Relaxed surfaces of PbGeO3 (R-3)

Miller indices refer to the conventional cell with roughly a = 5.1 Å, c = 20.9 Å. A slab's termination, or an adsorbate's site, needn't be the most stable one. Unless it was free, the lattice is the bulk crystal's, which may come from another functional.

A (0001) slab (4 Ge, 12 O and 4 Pb atoms), relaxed in r2SCAN+rVV10:
20
Lattice="5.0694 0 0 -2.5347 4.3902 0 0 0 25.8366" pbc="T T F"
Pb 0 0 7.305
O 1.904 0 8.481
O -0.952 1.649 8.481
O 1.583 2.741 8.481
Ge 2.535 1.463 9.523
Ge 0 2.927 9.52
O 3.156 0 10.564
O 0.957 1.657 10.564
O -1.578 2.733 10.564
Pb 0 0 11.734
Pb 0 2.927 14.103
O 1.578 0.194 15.273
O 4.113 1.269 15.273
O 1.914 2.927 15.273
Ge 0 0 16.316
Ge 2.535 1.463 16.314
O 3.487 0.185 17.355
O 0.952 1.278 17.355
O 3.165 2.927 17.355
Pb 0 2.927 18.531

A (0001) slab (6 Ge, 18 O and 6 Pb atoms), relaxed in r2SCAN+rVV10 with the first 10 atoms held:
30
Lattice="5.0694 0 0 -2.5347 4.3902 0 0 0 32.7587" pbc="T T F"
Pb 0 2.927 14.132
O 1.576 0.197 15.317
O 4.111 1.266 15.317
O 1.918 2.927 15.317
Ge 0 0 16.382
Ge 2.535 1.463 16.377
O 3.493 0.197 17.442
O 0.959 1.266 17.442
O 3.152 2.926 17.442
Pb 0 2.927 18.627
Pb 0 0 7.305
O 1.904 0 8.481
O -0.952 1.649 8.481
O 1.583 2.741 8.481
Ge 2.535 1.463 9.523
Ge 0 2.927 9.52
O 3.156 0 10.564
O 0.957 1.657 10.564
O -1.578 2.733 10.564
Pb 0 0 11.734
Pb 2.535 1.463 21.025
O -0.621 1.463 22.195
O 1.578 3.121 22.195
O -0.957 4.196 22.195
Ge 0 0 23.236
Ge 0 2.927 23.238
O 0.631 1.463 24.277
O -1.583 3.112 24.277
O 0.952 4.205 24.277
Pb 2.535 1.463 25.453
